Relaxed crystal structures

CuSb2Xe4F20 (I-4), relaxed in r2SCAN+rVV10:
{"group": "I-4", "cell": {"a": 10.732, "c": 8.249}, "sites": [["Cu", "2a", 0, 0, 0], ["Sb", "2b", 0, 0, 0.5], ["Sb", "2c", 0, 0.5, 0.25], ["Xe", "8g", 0.1554, 0.2727, 0.8675], ["F", "4e", 0, 0, 0.2676], ["F", "4f", 0, 0.5, 0.0196], ["F", "8g", 0.0266, 0.1756, 0.0161], ["F", "8g", 0.0512, 0.1683, 0.5031], ["F", "8g", 0.1176, 0.6312, 0.2558], ["F", "8g", 0.1361, 0.768, 0.7755]]}

KCuF3 (I4/mcm), relaxed in HSE06+D3:
{"group": "I4/mcm", "cell": {"a": 5.835, "c": 7.797}, "sites": [["K", "4a", 0, 0, 0.25], ["Cu", "4d", 0, 0.5, 0], ["F", "4b", 0, 0.5, 0.25], ["F", "8h", 0.2275, 0.7275, 0]]}

Cs2Cu3SnF12 (R-3m), relaxed in r2SCAN+rVV10:
{"group": "R-3m", "cell": {"a": 7.056, "c": 20.216}, "sites": [["Cs", "6c", 0, 0, 0.1078], ["Cu", "9e", 0.5, 0, 0], ["Sn", "3b", 0, 0, 0.5], ["F", "18h", 0.2027, 0.7973, 0.9826], ["F", "18h", 0.1346, 0.8654, 0.446]]}

Rb2AgCuF6 (P4/mbm), relaxed in r2SCAN+rVV10:
{"group": "P4/mbm", "cell": {"a": 5.965, "c": 8.521}, "sites": [["Rb", "4e", 0, 0, 0.2397], ["Cu", "2d", 0, 0.5, 0], ["Ag", "2c", 0, 0.5, 0.5], ["F", "4g", 0.2256, 0.7256, 0], ["F", "4h", 0.2503, 0.7503, 0.5], ["F", "4f", 0, 0.5, 0.2203]]}

K3Cu3AlF12 (R-3m), relaxed in r2SCAN+rVV10:
{"group": "R-3m", "cell": {"a": 11.762, "c": 8.364}, "sites": [["Al", "3a", 0, 0, 0], ["K", "9e", 0.5, 0, 0], ["Cu", "9d", 0.5, 0, 0.5], ["F", "18h", 0.0728, 0.9272, 0.1252], ["F", "18g", 0.3512, 0, 0.5]]}

K3Cu3AlF12 (R-3m), relaxed in r2SCAN+rVV10:
{"group": "R-3m", "cell": {"a": 11.065, "c": 6.859}, "sites": [["Al", "3a", 0, 0, 0], ["Cu", "9e", 0.5, 0, 0], ["K", "9d", 0.5, 0, 0.5], ["F", "18h", 0.0776, 0.9224, 0.1479], ["F", "18g", 0.255, 0, 0.5]]}

K2Cu3SiF12 (Pn-3m), relaxed in r2SCAN+rVV10:
{"group": "Pn-3m", "origin": 1, "cell": {"a": 7.76}, "sites": [["Si", "2a", 0, 0, 0], ["K", "4b", 0.25, 0.25, 0.25], ["Cu", "6d", 0, 0.5, 0.5], ["F", "12f", 0.25, 0, 0.5], ["F", "12g", 0.2172, 0, 0]]}

KCuGaF6 (P4/nmm), relaxed in r2SCAN+rVV10:
{"group": "P4/nmm", "origin": 1, "cell": {"a": 5.409, "c": 8.241}, "sites": [["Cu", "2a", 0, 0, 0], ["Ga", "2b", 0, 0, 0.5], ["K", "2c", 0, 0.5, 0.2337], ["F", "4d", 0.25, 0.25, 0], ["F", "4e", 0.25, 0.25, 0.5], ["F", "4f", 0, 0, 0.2775]]}

KCuGaF6 (P-421m), relaxed in r2SCAN+rVV10:
{"group": "P-42_1m", "cell": {"a": 5.374, "c": 8.34}, "sites": [["K", "2c", 0, 0.5, 0.2326], ["Cu", "2a", 0, 0, 0], ["Ga", "2b", 0, 0, 0.5], ["F", "4d", 0, 0, 0.2801], ["F", "4e", 0.2089, 0.7089, 0.5002], ["F", "4e", 0.2504, 0.7504, -0.0001]]}

KCuGaF6 (P-421m), relaxed in HSE06+D3:
{"group": "P-42_1m", "cell": {"a": 5.393, "c": 8.41}, "sites": [["K", "2c", 0, 0.5, 0.2332], ["Cu", "2a", 0, 0, 0], ["Ga", "2b", 0, 0, 0.5], ["F", "4d", 0, 0, 0.2824], ["F", "4e", 0.2108, 0.7108, 0.4998], ["F", "4e", 0.2505, 0.7505, 0]]}

KCuAlF6 (P-421m), relaxed in r2SCAN+rVV10:
{"group": "P-42_1m", "cell": {"a": 5.27, "c": 8.31}, "sites": [["K", "2c", 0, 0.5, 0.2404], ["Cu", "2a", 0, 0, 0], ["Al", "2b", 0, 0, 0.5], ["F", "4d", 0, 0, 0.2893], ["F", "4e", 0.2497, 0.7497, 0.5], ["F", "4e", 0.2785, 0.7785, 0.0082]]}
